Relaxed structures from a DFT study of the reaction As (second layer) + Si (top layer) → As (top layer) + Si (second layer) (direct exchange between the top two layers; the two bonded atoms swap places directly, with no adatom or vacancy to help) on clean Si(001)-2×1, strained by −3.0% in its plane

They can include metastable forms and reference structures, such as a clean host or a free molecule. Learned potentials proposed many of the starting structures, and made any amorphous part.

A slab (AsH32Si111, net moment 1 μB), relaxed in r2SCAN+rVV10 with the first 64 atoms held:
144
Lattice="14.9135 0 0 0 14.9135 0 0 0 22.5" pbc="T T F"
H 1.864 0.753 6
H 5.593 0.753 6
H 9.321 0.753 6
H 13.049 0.753 6
H 1.864 2.975 6
H 5.593 2.975 6
H 9.321 2.975 6
H 13.049 2.975 6
H 1.864 4.482 6
H 5.593 4.482 6
H 9.321 4.482 6
H 13.049 4.482 6
H 1.864 6.704 6
H 5.593 6.704 6
H 9.321 6.704 6
H 13.049 6.704 6
H 1.864 8.21 6
H 5.593 8.21 6
H 9.321 8.21 6
H 13.049 8.21 6
H 1.864 10.432 6
H 5.593 10.432 6
H 9.321 10.432 6
H 13.049 10.432 6
H 1.864 11.938 6
H 5.593 11.938 6
H 9.321 11.938 6
H 13.049 11.938 6
H 1.864 14.16 6
H 5.593 14.16 6
H 9.321 14.16 6
H 13.049 14.16 6
Si 1.864 1.864 6.993
Si 5.593 1.864 6.993
Si 9.321 1.864 6.993
Si 13.049 1.864 6.993
Si 1.864 5.593 6.993
Si 5.593 5.593 6.993
Si 9.321 5.593 6.993
Si 13.049 5.593 6.993
Si 1.864 9.321 6.993
Si 5.593 9.321 6.993
Si 9.321 9.321 6.993
Si 13.049 9.321 6.993
Si 1.864 13.049 6.993
Si 5.593 13.049 6.993
Si 9.321 13.049 6.993
Si 13.049 13.049 6.993
Si 0 1.864 8.38
Si 3.728 1.864 8.38
Si 7.457 1.864 8.38
Si 11.185 1.864 8.38
Si 0 5.593 8.38
Si 3.728 5.593 8.38
Si 7.457 5.593 8.38
Si 11.185 5.593 8.38
Si 0 9.321 8.38
Si 3.728 9.321 8.38
Si 7.457 9.321 8.38
Si 11.185 9.321 8.38
Si 0 13.049 8.38
Si 3.728 13.049 8.38
Si 7.457 13.049 8.38
Si 11.185 13.049 8.38
Si 7.393 0 9.77
Si 11.199 0.004 9.768
Si 14.848 0.001 9.769
Si 3.776 3.725 9.762
Si 7.435 3.726 9.756
Si 11.241 3.728 9.773
Si 14.885 3.73 9.766
Si 3.751 7.456 9.767
Si 7.406 7.457 9.768
Si 11.218 7.46 9.763
Si 14.856 7.457 9.771
Si 3.794 11.184 9.77
Si 7.443 11.187 9.767
Si 11.243 11.184 9.775
Si 14.894 11.185 9.768
Si 3.744 14.912 9.767
Si 9.292 0.013 11.069
Si 1.878 3.728 11.062
Si 9.328 3.735 11.065
Si 1.848 7.456 11.067
Si 9.312 7.506 11.057
Si 1.89 11.184 11.062
Si 9.34 11.188 11.077
Si 1.837 14.909 11.064
Si 13.016 0.003 11.247
Si 5.615 3.694 11.222
Si 5.575 7.471 11.243
Si 5.628 11.173 11.246
Si 5.561 14.894 11.247
Si 13.072 3.738 11.253
Si 13.029 7.464 11.253
Si 13.079 11.182 11.25
Si 1.854 1.863 12.421
Si 9.309 1.879 12.443
Si 1.883 5.589 12.428
Si 9.414 5.627 12.371
Si 1.876 9.322 12.429
Si 1.867 13.046 12.431
Si 9.324 13.063 12.425
Si 9.354 9.34 12.459
Si 5.551 5.566 12.616
Si 5.576 1.846 12.673
Si 13.043 1.87 12.678
Si 13.047 5.601 12.685
Si 5.622 9.32 12.695
Si 13.045 9.325 12.691
Si 5.601 13.032 12.683
Si 13.051 13.052 12.673
As 7.584 5.64 13.897
Si 0.083 1.746 13.98
Si 7.511 1.68 13.994
Si 3.626 1.973 13.972
Si 11.091 1.984 13.985
Si 3.654 5.461 13.998
Si 11.085 5.558 13.984
Si 0.099 5.714 13.977
Si 7.572 9.146 13.999
Si 0.096 9.2 13.973
Si 3.657 9.438 13.974
Si 11.098 9.399 13.996
Si 3.647 12.92 13.982
Si 11.102 12.937 13.974
Si 7.561 13.111 13.977
Si 0.087 13.163 13.978
Si 8.521 3.617 14.68
Si 0.994 3.727 14.721
Si 2.757 7.458 14.722
Si 8.488 11.129 14.726
Si 0.995 11.181 14.721
Si 2.734 14.899 14.719
Si 10.196 14.91 14.723
Si 10.415 7.476 15.1
Si 3.197 3.71 15.525
Si 10.683 3.768 15.495
Si 0.555 7.457 15.513
Si 3.198 11.176 15.518
Si 10.685 11.183 15.496
Si 0.532 14.91 15.512
Si 7.993 14.859 15.523
Si 8.038 7.408 15.557

A slab (AsH32Si111, net moment 1 μB), relaxed in r2SCAN+rVV10 with the first 64 atoms held:
144
Lattice="14.9135 0 0 0 14.9135 0 0 0 22.5" pbc="T T F"
H 1.864 0.753 6
H 5.593 0.753 6
H 9.321 0.753 6
H 13.049 0.753 6
H 1.864 2.975 6
H 5.593 2.975 6
H 9.321 2.975 6
H 13.049 2.975 6
H 1.864 4.482 6
H 5.593 4.482 6
H 9.321 4.482 6
H 13.049 4.482 6
H 1.864 6.704 6
H 5.593 6.704 6
H 9.321 6.704 6
H 13.049 6.704 6
H 1.864 8.21 6
H 5.593 8.21 6
H 9.321 8.21 6
H 13.049 8.21 6
H 1.864 10.432 6
H 5.593 10.432 6
H 9.321 10.432 6
H 13.049 10.432 6
H 1.864 11.938 6
H 5.593 11.938 6
H 9.321 11.938 6
H 13.049 11.938 6
H 1.864 14.16 6
H 5.593 14.16 6
H 9.321 14.16 6
H 13.049 14.16 6
Si 1.864 1.864 6.993
Si 5.593 1.864 6.993
Si 9.321 1.864 6.993
Si 13.049 1.864 6.993
Si 1.864 5.593 6.993
Si 5.593 5.593 6.993
Si 9.321 5.593 6.993
Si 13.049 5.593 6.993
Si 1.864 9.321 6.993
Si 5.593 9.321 6.993
Si 9.321 9.321 6.993
Si 13.049 9.321 6.993
Si 1.864 13.049 6.993
Si 5.593 13.049 6.993
Si 9.321 13.049 6.993
Si 13.049 13.049 6.993
Si 0 1.864 8.38
Si 3.728 1.864 8.38
Si 7.457 1.864 8.38
Si 11.185 1.864 8.38
Si 0 5.593 8.38
Si 3.728 5.593 8.38
Si 7.457 5.593 8.38
Si 11.185 5.593 8.38
Si 0 9.321 8.38
Si 3.728 9.321 8.38
Si 7.457 9.321 8.38
Si 11.185 9.321 8.38
Si 0 13.049 8.38
Si 3.728 13.049 8.38
Si 7.457 13.049 8.38
Si 11.185 13.049 8.38
Si 3.788 0 9.768
Si 7.439 0 9.767
Si 11.245 0 9.771
Si 14.89 0 9.769
Si 3.753 3.73 9.768
Si 7.398 3.729 9.772
Si 11.201 3.727 9.766
Si 14.854 3.728 9.768
Si 3.789 7.457 9.768
Si 7.429 7.457 9.762
Si 11.249 7.457 9.759
Si 14.899 7.457 9.767
Si 3.754 11.184 9.768
Si 7.398 11.185 9.772
Si 11.202 11.186 9.765
Si 14.855 11.186 9.769
Si 9.346 7.458 11.04
Si 1.885 -0.001 11.063
Si 9.343 0.002 11.069
Si 1.844 3.729 11.062
Si 9.3 3.727 11.071
Si 1.889 7.456 11.067
Si 1.845 11.185 11.062
Si 9.301 11.186 11.07
Si 5.62 0.001 11.244
Si 13.02 3.721 11.242
Si 5.614 7.458 11.248
Si 13.075 7.456 11.239
Si 13.02 11.192 11.242
Si 13.073 -0.001 11.253
Si 5.568 3.737 11.254
Si 5.569 11.179 11.254
Si 1.86 1.864 12.424
Si 9.315 1.863 12.439
Si 1.866 5.59 12.43
Si 9.289 5.608 12.404
Si 1.867 9.323 12.427
Si 9.29 9.308 12.405
Si 1.861 13.048 12.427
Si 9.316 13.051 12.434
Si 5.588 1.865 12.673
Si 13.04 1.864 12.685
Si 5.602 5.601 12.691
Si 13.064 5.591 12.663
Si 5.603 9.315 12.69
Si 13.063 9.321 12.662
Si 13.041 13.047 12.686
Si 5.588 13.051 12.674
Si 11.087 5.616 13.923
Si 11.088 9.292 13.926
Si 11.09 1.735 13.997
Si 3.636 1.751 13.974
Si 0.085 1.979 13.976
Si 7.532 1.986 13.984
Si 0.089 5.466 13.982
Si 7.579 5.567 13.962
Si 3.644 5.716 13.983
Si 3.643 9.206 13.979
Si 7.579 9.348 13.962
Si 0.091 9.44 13.977
Si 0.085 12.926 13.98
Si 7.534 12.93 13.979
Si 3.638 13.172 13.978
Si 11.088 13.175 13.993
Si 8.436 0.001 14.736
Si 2.737 3.734 14.723
Si 10.131 3.688 14.735
Si 0.985 7.453 14.721
Si 2.738 11.188 14.722
Si 10.131 11.221 14.735
Si 0.99 14.91 14.72
Si 10.325 7.453 15.124
As 7.925 7.457 15.397
Si 3.191 0.005 15.513
Si 0.533 3.721 15.519
Si 7.932 3.775 15.478
Si 3.185 7.462 15.514
Si 7.932 11.142 15.477
Si 0.534 11.183 15.518
Si 10.641 14.91 15.53

A slab (AsH32Si111, net moment 1 μB), relaxed in r2SCAN+rVV10 with the first 64 atoms held:
144
Lattice="14.9135 0 0 0 14.9135 0 0 0 22.5" pbc="T T F"
H 1.864 0.753 6
H 5.593 0.753 6
H 9.321 0.753 6
H 13.049 0.753 6
H 1.864 2.975 6
H 5.593 2.975 6
H 9.321 2.975 6
H 13.049 2.975 6
H 1.864 4.482 6
H 5.593 4.482 6
H 9.321 4.482 6
H 13.049 4.482 6
H 1.864 6.704 6
H 5.593 6.704 6
H 9.321 6.704 6
H 13.049 6.704 6
H 1.864 8.21 6
H 5.593 8.21 6
H 9.321 8.21 6
H 13.049 8.21 6
H 1.864 10.432 6
H 5.593 10.432 6
H 9.321 10.432 6
H 13.049 10.432 6
H 1.864 11.938 6
H 5.593 11.938 6
H 9.321 11.938 6
H 13.049 11.938 6
H 1.864 14.16 6
H 5.593 14.16 6
H 9.321 14.16 6
H 13.049 14.16 6
Si 1.864 1.864 6.993
Si 5.593 1.864 6.993
Si 9.321 1.864 6.993
Si 13.049 1.864 6.993
Si 1.864 5.593 6.993
Si 5.593 5.593 6.993
Si 9.321 5.593 6.993
Si 13.049 5.593 6.993
Si 1.864 9.321 6.993
Si 5.593 9.321 6.993
Si 9.321 9.321 6.993
Si 13.049 9.321 6.993
Si 1.864 13.049 6.993
Si 5.593 13.049 6.993
Si 9.321 13.049 6.993
Si 13.049 13.049 6.993
Si 0 1.864 8.38
Si 3.728 1.864 8.38
Si 7.457 1.864 8.38
Si 11.185 1.864 8.38
Si 0 5.593 8.38
Si 3.728 5.593 8.38
Si 7.457 5.593 8.38
Si 11.185 5.593 8.38
Si 0 9.321 8.38
Si 3.728 9.321 8.38
Si 7.457 9.321 8.38
Si 11.185 9.321 8.38
Si 0 13.049 8.38
Si 3.728 13.049 8.38
Si 7.457 13.049 8.38
Si 11.185 13.049 8.38
Si 3.789 0 9.77
Si 7.435 -0.001 9.763
Si 11.243 -0.001 9.773
Si 14.89 0 9.767
Si 3.746 3.728 9.765
Si 7.4 3.729 9.766
Si 11.222 3.728 9.757
Si 14.853 3.729 9.772
Si 3.789 7.457 9.77
Si 7.436 7.458 9.764
Si 11.243 7.457 9.773
Si 14.891 7.456 9.767
Si 3.748 11.185 9.768
Si 7.394 11.185 9.77
Si 11.2 11.185 9.768
Si 14.851 11.185 9.769
Si 9.315 3.728 11.04
Si 1.885 0 11.063
Si 1.843 3.728 11.066
Si 1.885 7.456 11.063
Si 9.336 7.46 11.067
Si 1.841 11.185 11.063
Si 9.294 11.184 11.069
Si 9.335 14.911 11.066
Si 5.623 -0.001 11.246
Si 5.566 3.729 11.238
Si 5.623 7.458 11.246
Si 13.018 11.184 11.246
Si 13.076 0.003 11.251
Si 13.025 3.728 11.254
Si 13.076 7.453 11.251
Si 5.565 11.186 11.251
Si 1.868 1.862 12.427
Si 9.364 1.874 12.4
Si 1.868 5.593 12.43
Si 9.365 5.582 12.399
Si 1.864 9.32 12.425
Si 9.32 9.321 12.435
Si 1.864 13.05 12.427
Si 9.319 13.05 12.431
Si 5.588 1.869 12.671
Si 13.043 1.863 12.687
Si 5.588 5.589 12.672
Si 13.044 5.592 12.688
Si 5.596 9.32 12.681
Si 13.05 9.321 12.676
Si 13.05 13.048 12.677
Si 5.595 13.052 12.682
Si 7.58 1.95 13.911
Si 7.581 5.509 13.909
Si 3.642 1.749 13.98
Si 11.077 1.777 13.973
Si 0.089 1.98 13.976
Si 0.089 5.47 13.98
Si 3.644 5.716 13.984
Si 11.077 5.679 13.972
Si 3.64 9.206 13.976
Si 11.099 9.209 13.981
Si 0.089 9.435 13.977
Si 7.545 9.435 13.991
Si 0.088 12.928 13.98
Si 7.547 12.937 13.988
Si 3.641 13.172 13.979
Si 11.097 13.161 13.978
Si 2.74 3.732 14.724
Si 0.993 7.452 14.721
Si 8.488 7.47 14.739
Si 2.737 11.189 14.72
Si 10.192 11.185 14.726
Si 0.992 14.911 14.721
Si 8.489 14.902 14.738
Si 10.482 3.728 15.081
As 8.059 3.729 15.428
Si 3.196 0.002 15.517
Si 10.687 0.008 15.498
Si 0.538 3.724 15.515
Si 10.686 7.447 15.497
Si 3.196 7.464 15.518
Si 0.536 11.181 15.514
Si 7.99 11.187 15.521

A slab (AsH32Si111, net moment 1 μB), relaxed in r2SCAN+rVV10 with the first 64 atoms held:
144
Lattice="14.9135 0 0 0 14.9135 0 0 0 22.5" pbc="T T F"
H 1.864 0.753 6
H 5.593 0.753 6
H 9.321 0.753 6
H 13.049 0.753 6
H 1.864 2.975 6
H 5.593 2.975 6
H 9.321 2.975 6
H 13.049 2.975 6
H 1.864 4.482 6
H 5.593 4.482 6
H 9.321 4.482 6
H 13.049 4.482 6
H 1.864 6.704 6
H 5.593 6.704 6
H 9.321 6.704 6
H 13.049 6.704 6
H 1.864 8.21 6
H 5.593 8.21 6
H 9.321 8.21 6
H 13.049 8.21 6
H 1.864 10.432 6
H 5.593 10.432 6
H 9.321 10.432 6
H 13.049 10.432 6
H 1.864 11.938 6
H 5.593 11.938 6
H 9.321 11.938 6
H 13.049 11.938 6
H 1.864 14.16 6
H 5.593 14.16 6
H 9.321 14.16 6
H 13.049 14.16 6
Si 1.864 1.864 6.993
Si 5.593 1.864 6.993
Si 9.321 1.864 6.993
Si 13.049 1.864 6.993
Si 1.864 5.593 6.993
Si 5.593 5.593 6.993
Si 9.321 5.593 6.993
Si 13.049 5.593 6.993
Si 1.864 9.321 6.993
Si 5.593 9.321 6.993
Si 9.321 9.321 6.993
Si 13.049 9.321 6.993
Si 1.864 13.049 6.993
Si 5.593 13.049 6.993
Si 9.321 13.049 6.993
Si 13.049 13.049 6.993
Si 0 1.864 8.38
Si 3.728 1.864 8.38
Si 7.457 1.864 8.38
Si 11.185 1.864 8.38
Si 0 5.593 8.38
Si 3.728 5.593 8.38
Si 7.457 5.593 8.38
Si 11.185 5.593 8.38
Si 0 9.321 8.38
Si 3.728 9.321 8.38
Si 7.457 9.321 8.38
Si 11.185 9.321 8.38
Si 0 13.049 8.38
Si 3.728 13.049 8.38
Si 7.457 13.049 8.38
Si 11.185 13.049 8.38
Si 3.794 0.001 9.771
Si 7.443 -0.001 9.767
Si 11.243 0.001 9.775
Si 14.893 0 9.768
Si 3.751 3.729 9.767
Si 7.406 3.728 9.768
Si 11.217 3.725 9.764
Si 14.856 3.729 9.771
Si 3.776 7.46 9.762
Si 7.435 7.459 9.756
Si 11.241 7.457 9.773
Si 14.885 7.456 9.766
Si 3.744 11.187 9.767
Si 7.393 11.185 9.77
Si 11.199 11.181 9.768
Si 14.848 11.185 9.769
Si 1.889 0.002 11.062
Si 1.848 3.729 11.067
Si 9.311 3.678 11.057
Si 9.328 7.45 11.065
Si 1.879 7.458 11.062
Si 1.837 11.19 11.065
Si 9.292 11.17 11.068
Si 9.341 14.91 11.075
Si 5.628 0.012 11.246
Si 5.575 3.714 11.243
Si 5.616 7.49 11.223
Si 5.561 11.205 11.247
Si 13.017 11.182 11.247
Si 13.079 0.003 11.25
Si 13.029 3.72 11.253
Si 13.072 7.447 11.253
Si 1.875 1.864 12.428
Si 1.883 5.597 12.428
Si 9.414 5.557 12.37
Si 1.855 9.322 12.422
Si 9.31 9.305 12.444
Si 9.325 13.035 12.423
Si 1.868 13.054 12.431
Si 9.354 1.843 12.461
Si 5.551 5.618 12.618
Si 5.622 1.865 12.695
Si 13.044 1.86 12.691
Si 13.047 5.584 12.686
Si 5.578 9.339 12.672
Si 13.044 9.315 12.677
Si 13.051 13.046 12.674
Si 5.601 13.067 12.684
As 7.585 5.543 13.898
Si 3.656 1.75 13.973
Si 11.098 1.787 13.998
Si 0.096 1.981 13.972
Si 7.571 2.04 14.001
Si 0.099 5.468 13.978
Si 11.085 5.628 13.983
Si 3.654 5.727 13.999
Si 3.628 9.216 13.972
Si 11.093 9.204 13.986
Si 0.084 9.435 13.979
Si 7.511 9.506 13.995
Si 0.088 12.931 13.979
Si 7.563 12.988 13.975
Si 3.647 13.182 13.983
Si 11.101 13.164 13.973
Si 0.996 0 14.72
Si 8.489 0.057 14.725
Si 2.755 3.73 14.721
Si 0.995 7.454 14.72
Si 8.522 7.567 14.677
Si 2.736 11.203 14.722
Si 10.197 11.191 14.725
Si 10.411 3.711 15.099
Si 3.198 0.012 15.518
Si 10.685 0.003 15.499
Si 0.554 3.724 15.513
Si 10.684 7.418 15.494
Si 3.198 7.479 15.525
Si 0.534 11.184 15.513
Si 7.995 11.241 15.522
Si 8.035 3.777 15.561
